Relaxed crystal structures

Fe7Ir (P-6m2), relaxed in r2SCAN:
{"group": "P-6m2", "cell": {"a": 5.12, "c": 4.428}, "sites": [["Ir", "1a", 0, 0, 0], ["Fe", "1d", "1/3", "2/3", 0.5], ["Fe", "3j", 0.4986, 0.5014, 0], ["Fe", "3k", 0.8319, 0.1681, 0.5]]}

Fe7Rh (P-6m2), relaxed in r2SCAN:
{"group": "P-6m2", "cell": {"a": 5.115, "c": 4.416}, "sites": [["Rh", "1a", 0, 0, 0], ["Fe", "1d", "1/3", "2/3", 0.5], ["Fe", "3j", 0.4985, 0.5015, 0], ["Fe", "3k", 0.8314, 0.1686, 0.5]]}

Fe7Co (P-6m2), relaxed in r2SCAN:
{"group": "P-6m2", "cell": {"a": 5.034, "c": 4.375}, "sites": [["Co", "1a", 0, 0, 0], ["Fe", "1d", "1/3", "2/3", 0.5], ["Fe", "3j", 0.4992, 0.5008, 0], ["Fe", "3k", 0.8339, 0.1661, 0.5]]}

CoOs7 (P-6m2), relaxed in r2SCAN:
{"group": "P-6m2", "cell": {"a": 5.427, "c": 4.271}, "sites": [["Co", "1a", 0, 0, 0], ["Os", "1d", "1/3", "2/3", 0.5], ["Os", "3j", 0.5009, 0.4991, 0], ["Os", "3k", 0.8387, 0.1613, 0.5]]}

Nb7Mo (P-6m2), relaxed in r2SCAN:
{"group": "P-6m2", "cell": {"a": 5.674, "c": 5.223}, "sites": [["Mo", "1a", 0, 0, 0], ["Nb", "1d", "1/3", "2/3", 0.5], ["Nb", "3j", 0.4992, 0.5008, 0], ["Nb", "3k", 0.8344, 0.1656, 0.5]]}
